Relaxed structures from a DFT study of (CH3)3CNH adsorbed on Si-terminated Mo5Si3(110)

They can include metastable forms and reference structures, such as a clean host or a free molecule. Learned potentials proposed many of the starting structures, and made any amorphous part.

A slab (C4H10Mo30NSi24), relaxed in rev-vdW-DF2 with the first 21 atoms held:
69
Lattice="10.0396 0 0 -0.743 10.012 0 0 0 25" pbc="T T F"
Si 9.141 0.834 6
Si 7.344 2.503 6
Si 5.547 4.172 6
Si 3.75 5.84 6
Si 1.953 7.509 6
Si 0.156 9.178 6
Mo 6.842 0.161 7.01
Mo 1.4 1.508 7.01
Mo 3.248 3.498 7.01
Mo 7.846 4.845 7.01
Mo -0.346 6.835 7.01
Mo 4.251 8.183 7.01
Si 4.121 0.834 7.129
Si 0.527 4.172 7.129
Si 6.973 7.509 7.129
Mo 8.93 2.409 8.058
Mo 5.758 2.597 8.058
Mo 5.335 5.746 8.058
Mo 2.164 5.935 8.058
Mo 1.741 9.083 8.058
Mo 8.61 9.272 8.058
Mo 5.001 0.017 9.425
Si 0.773 0.828 9.384
Si 7.472 0.835 9.382
Mo 3.24 1.653 9.428
Mo 1.413 3.349 9.405
Si 3.88 4.174 9.383
Si 7.229 4.178 9.405
Mo -0.363 4.998 9.446
Si 0.273 7.5 9.404
Si 3.626 7.505 9.382
Mo 6.084 8.334 9.397
Mo 7.864 6.681 9.451
Mo 8.929 2.444 10.74
Mo 5.761 2.594 10.723
Mo 5.375 5.749 10.747
Mo 2.129 5.934 10.74
Mo 1.744 9.081 10.723
Mo 8.609 9.233 10.747
Mo 6.831 0.172 11.732
Mo 1.41 1.515 11.731
Mo 3.243 3.488 11.73
Si 6.866 7.608 11.738
Mo 4.239 8.194 11.732
Si 4.121 0.835 11.838
Si 0.581 4.122 11.769
Mo 7.887 4.868 11.928
Mo -0.366 6.794 11.928
Si 9.146 0.838 12.745
Si 3.747 5.836 12.745
Si 7.341 2.482 12.774
Si 5.521 4.16 12.761
Si 1.973 7.514 12.775
Si 0.165 9.205 12.761
N 8.627 5.974 13.647
H 7.889 6.652 13.88
H -0.125 3.597 14.43
H 1.079 4.924 14.44
C 0.191 4.517 14.947
C 9.103 5.538 15.013
H 7.561 4.012 15.276
H 0.425 7.227 15.279
C 7.901 4.939 15.758
H 7.056 5.646 15.778
C -0.461 6.79 15.763
H 8.788 7.559 15.79
H 0.489 4.238 15.969
H 8.178 4.709 16.798
H -0.2 6.533 16.801

A slab (C4H10Mo30NSi24), relaxed in rev-vdW-DF2 with the first 21 atoms held:
69
Lattice="10.0396 0 0 -0.743 10.012 0 0 0 25" pbc="T T F"
Si 9.141 0.834 6
Si 7.344 2.503 6
Si 5.547 4.172 6
Si 3.75 5.84 6
Si 1.953 7.509 6
Si 0.156 9.178 6
Mo 6.842 0.161 7.01
Mo 1.4 1.508 7.01
Mo 3.248 3.498 7.01
Mo 7.846 4.845 7.01
Mo -0.346 6.835 7.01
Mo 4.251 8.183 7.01
Si 4.121 0.834 7.129
Si 0.527 4.172 7.129
Si 6.973 7.509 7.129
Mo 8.93 2.409 8.058
Mo 5.758 2.597 8.058
Mo 5.335 5.746 8.058
Mo 2.164 5.935 8.058
Mo 1.741 9.083 8.058
Mo 8.61 9.272 8.058
Si 0.774 0.83 9.382
Si 7.461 0.825 9.405
Mo 3.233 1.658 9.397
Mo 1.406 3.354 9.425
Si 3.877 4.172 9.382
Si 7.218 4.166 9.384
Mo -0.355 4.99 9.428
Mo 7.858 6.687 9.405
Si 0.285 7.511 9.383
Si 3.635 7.515 9.405
Mo 6.082 8.335 9.446
Mo 5.012 0.006 9.452
Mo 8.932 2.406 10.724
Mo 5.758 2.557 10.747
Mo 5.333 5.78 10.74
Mo 2.166 5.931 10.723
Mo 1.781 9.085 10.746
Mo 8.574 9.271 10.74
Si 4.015 0.933 11.739
Mo 1.388 1.518 11.733
Mo 3.235 3.509 11.732
Mo 7.855 4.853 11.731
Mo -0.352 6.824 11.73
Si 0.526 4.171 11.838
Si 7.026 7.459 11.768
Mo 6.822 0.117 11.929
Mo 4.292 8.204 11.928
Si 5.55 4.174 12.745
Si 0.153 9.172 12.744
Si 9.161 0.838 12.774
Si 7.353 2.529 12.762
Si 3.745 5.818 12.774
Si 1.925 7.496 12.761
N 5.031 9.306 13.648
H 4.296 9.986 13.882
H 6.312 6.921 14.43
H 7.518 8.246 14.436
C 6.63 7.841 14.945
C 5.506 8.864 15.014
H 7.607 0.544 15.277
H 3.963 7.339 15.277
C 6.726 0.103 15.766
H 5.933 0.869 15.798
C 4.305 8.266 15.76
H 3.459 8.973 15.782
H 6.929 7.562 15.967
H 4.583 8.034 16.798
H 6.249 9.857 16.801
